Relaxed structures from a DFT study of Ag at the Σ5 (210)[001] symmetric tilt grain boundary in fcc Ir

They can include metastable forms and reference structures, such as a clean host or a free molecule. Learned potentials proposed many of the starting structures, and made any amorphous part.

A bicrystal and its third vector (AgIr149), relaxed in r2SCAN:
150
Lattice="9.6125 4.2988 0.0011 0 8.5976 0.0024 -0.0002 0.0073 26.6225" pbc="T T T"
Ir 0 0.472 1.172
Ir 1.923 4.771 1.171
Ir 5.765 4.771 1.172
Ir 3.844 9.069 1.176
Ir 7.688 9.07 1.173
Ir 0 3.01 1.838
Ir 3.844 3.01 1.839
Ir 1.922 7.308 1.838
Ir 5.767 7.308 1.839
Ir 7.689 11.608 1.839
Ir 7.689 5.588 2.749
Ir 9.611 9.887 2.749
Ir 1.923 1.289 2.751
Ir 3.844 5.588 2.752
Ir 5.765 9.887 2.751
Ir 1.922 3.852 3.64
Ir 5.767 3.852 3.637
Ir 3.844 8.148 3.643
Ir 7.69 8.149 3.642
Ir 9.611 12.448 3.642
Ir 3.844 2.149 4.45
Ir 1.921 6.449 4.45
Ir 5.768 6.449 4.452
Ir 9.611 6.45 4.452
Ir 7.689 10.749 4.452
Ir -0.001 4.724 5.325
Ir 3.844 4.724 5.331
Ir 7.689 4.724 5.326
Ir 1.921 9.024 5.33
Ir 5.767 9.024 5.328
Ir 1.922 3.01 6.223
Ir 5.766 3.01 6.221
Ir -0.001 7.309 6.225
Ir 3.844 7.309 6.232
Ir 7.689 7.309 6.227
Ir 0 1.307 7.005
Ir 1.92 5.604 7.004
Ir 5.769 5.604 7.005
Ir 3.844 9.904 7.012
Ir 7.689 9.905 7.006
Ir 3.844 3.893 7.903
Ir 7.692 3.888 7.914
Ir 1.924 8.183 7.913
Ir 5.765 8.183 7.914
Ir 9.609 8.187 7.917
Ir 1.925 2.167 8.781
Ir 0.002 6.46 8.776
Ir 3.844 6.462 8.79
Ir 7.687 6.459 8.777
Ir 5.764 10.765 8.781
Ir 1.925 4.762 9.593
Ir 5.763 4.762 9.594
Ir 9.611 4.759 9.59
Ir 3.844 9.067 9.621
Ir 7.69 9.058 9.59
Ir 3.844 3.046 10.487
Ir 1.92 7.318 10.496
Ir 5.769 7.318 10.497
Ir 9.605 7.315 10.484
Ir 7.696 11.614 10.484
Ir 1.886 1.289 11.339
Ir 5.803 9.887 11.339
Ir 3.844 5.578 11.405
Ir 7.695 5.601 11.395
Ir 9.606 9.899 11.395
Ir 1.884 3.857 12.08
Ir 5.804 3.857 12.078
Ir 3.844 8.11 12.078
Ir 7.693 8.138 12.074
Ir 9.608 12.437 12.074
Ir 0.012 2.092 13.284
Ag 3.844 2.111 13.281
Ir 1.913 6.407 13.282
Ir 5.775 6.407 13.283
Ir 7.676 10.689 13.285
Ir 1.883 3.854 14.482
Ir 5.803 3.854 14.48
Ir 3.843 8.108 14.484
Ir 7.692 8.134 14.487
Ir 9.608 12.433 14.487
Ir 1.886 1.287 15.223
Ir 3.844 5.576 15.158
Ir 7.694 5.598 15.168
Ir 5.801 9.885 15.223
Ir 9.605 9.897 15.168
Ir 3.843 3.044 16.075
Ir 1.919 7.315 16.064
Ir 5.768 7.315 16.065
Ir 9.604 7.312 16.076
Ir 7.696 11.61 16.076
Ir 3.843 9.063 16.947
Ir 1.924 4.758 16.967
Ir 5.762 4.758 16.968
Ir 9.61 4.755 16.972
Ir 7.689 9.054 16.972
Ir 1.924 2.163 17.781
Ir 0.001 6.455 17.784
Ir 3.843 6.458 17.772
Ir 7.686 6.455 17.785
Ir 5.763 10.761 17.781
Ir 7.691 3.884 18.643
Ir 1.923 8.179 18.648
Ir 5.764 8.179 18.649
Ir 9.608 8.183 18.646
Ir 3.843 3.889 18.66
Ir -0.001 1.303 19.554
Ir 1.919 5.6 19.555
Ir 5.768 5.6 19.556
Ir 3.844 9.899 19.555
Ir 7.688 9.9 19.556
Ir 1.921 3.005 20.338
Ir 5.766 3.005 20.335
Ir 3.843 7.304 20.329
Ir 7.688 7.304 20.335
Ir 9.611 11.603 20.335
Ir 3.844 4.72 21.232
Ir 7.689 4.72 21.237
Ir 1.92 9.02 21.237
Ir 5.767 9.02 21.235
Ir 9.611 9.019 21.236
Ir 3.843 2.144 22.114
Ir 1.92 6.444 22.11
Ir 5.767 6.444 22.111
Ir 9.611 6.445 22.111
Ir 7.689 10.744 22.111
Ir 1.921 3.847 22.921
Ir 5.766 3.847 22.918
Ir 3.844 8.143 22.918
Ir 7.689 8.144 22.919
Ir 9.61 12.443 22.919
Ir 1.922 1.287 23.81
Ir 3.843 5.586 23.81
Ir 7.689 5.586 23.812
Ir 5.764 9.885 23.81
Ir 9.611 9.884 23.812
Ir -0.001 3.01 24.723
Ir 3.844 3.009 24.725
Ir 1.921 7.307 24.723
Ir 5.766 7.307 24.724
Ir 7.688 11.607 24.724
Ir -0.001 0.466 25.388
Ir 1.922 4.764 25.389
Ir 5.765 4.764 25.39
Ir 3.843 9.062 25.391
Ir 7.688 9.064 25.389
Ir 1.921 2.214 26.598
Ir 3.844 6.521 26.598
Ir 7.69 6.515 26.597
Ir 5.766 10.812 26.597
Ir 9.61 10.814 26.597

A bicrystal and its third vector (AgIr59), relaxed in r2SCAN:
60
Lattice="5.7675 4.2988 0.0005 -1.9225 4.2988 0.0006 -0.0004 0.0038 26.6771" pbc="T T T"
Ir 0.002 0.47 1.172
Ir 1.925 4.768 1.173
Ir 0.001 3.009 1.841
Ir 3.848 3.008 1.841
Ir 0.001 5.586 2.753
Ir 3.847 5.584 2.755
Ir 1.925 3.849 3.64
Ir 3.845 8.147 3.64
Ir -0.001 2.147 4.452
Ir 1.924 6.444 4.454
Ir 0.001 4.72 5.331
Ir 3.845 4.718 5.333
Ir 1.921 3.007 6.221
Ir 3.848 7.306 6.224
Ir 0.001 1.304 7.008
Ir 1.922 5.603 7.012
Ir -0.001 3.884 7.92
Ir 3.846 3.884 7.91
Ir 1.929 2.166 8.775
Ir 3.84 6.454 8.779
Ir -0.005 0.451 9.589
Ir 1.926 4.762 9.623
Ir -0.002 3.017 10.495
Ir 3.842 3.032 10.501
Ir -0.032 5.575 11.322
Ir 3.883 5.574 11.348
Ir 1.89 3.823 12.109
Ir 3.875 8.151 12.104
Ir -0.016 2.105 13.309
Ag 1.932 6.409 13.309
Ir 1.889 3.825 14.508
Ir 3.874 8.152 14.514
Ir -0.033 5.577 15.297
Ir 3.882 5.576 15.269
Ir -0.002 3.019 16.122
Ir 3.84 3.035 16.118
Ir -0.006 0.453 17.028
Ir 1.926 4.764 16.996
Ir 1.928 2.168 17.842
Ir 3.839 6.457 17.838
Ir -0.002 3.887 18.697
Ir 3.846 3.887 18.708
Ir 0.001 1.306 19.609
Ir 1.921 5.605 19.607
Ir 1.92 3.009 20.396
Ir 3.848 7.309 20.393
Ir 0 4.723 21.288
Ir 3.844 4.721 21.285
Ir -0.001 2.15 22.165
Ir 1.923 6.446 22.165
Ir 1.924 3.85 22.977
Ir 3.844 8.148 22.977
Ir 0 5.589 23.866
Ir 3.846 5.587 23.863
Ir 0 3.013 24.776
Ir 3.847 3.012 24.777
Ir 0.001 0.471 25.445
Ir 1.924 4.768 25.446
Ir 1.924 2.209 26.649
Ir 3.844 6.515 26.649

A bicrystal and its third vector (AgIr29), relaxed in r2SCAN:
30
Lattice="3.845 0 0.0001 1.9225 4.2988 -0.0017 0.001 -0.0109 26.7636" pbc="T T T"
Ir 3.844 0.457 1.172
Ir 3.844 2.996 1.843
Ir 1.922 1.273 2.757
Ir 1.921 3.837 3.638
Ir 3.844 2.132 4.456
Ir 1.921 0.406 5.335
Ir 1.922 2.994 6.214
Ir 3.844 1.293 7.013
Ir 3.844 3.871 7.917
Ir 1.922 2.147 8.768
Ir 3.844 0.438 9.611
Ir 3.844 3.014 10.511
Ir 1.922 1.242 11.288
Ir 1.922 3.833 12.154
Ag 3.846 2.097 13.353
Ir 1.921 3.833 14.551
Ir 1.921 1.243 15.418
Ir 3.844 3.014 16.195
Ir 3.844 0.438 17.094
Ir 1.922 2.147 17.938
Ir 3.844 3.872 18.788
Ir 3.844 1.295 19.692
Ir 1.922 2.995 20.493
Ir 1.922 0.407 21.37
Ir 3.844 2.133 22.249
Ir 1.922 3.838 23.07
Ir 1.921 1.273 23.949
Ir 3.844 2.993 24.862
Ir 3.844 0.46 25.532
Ir 1.923 2.186 26.73
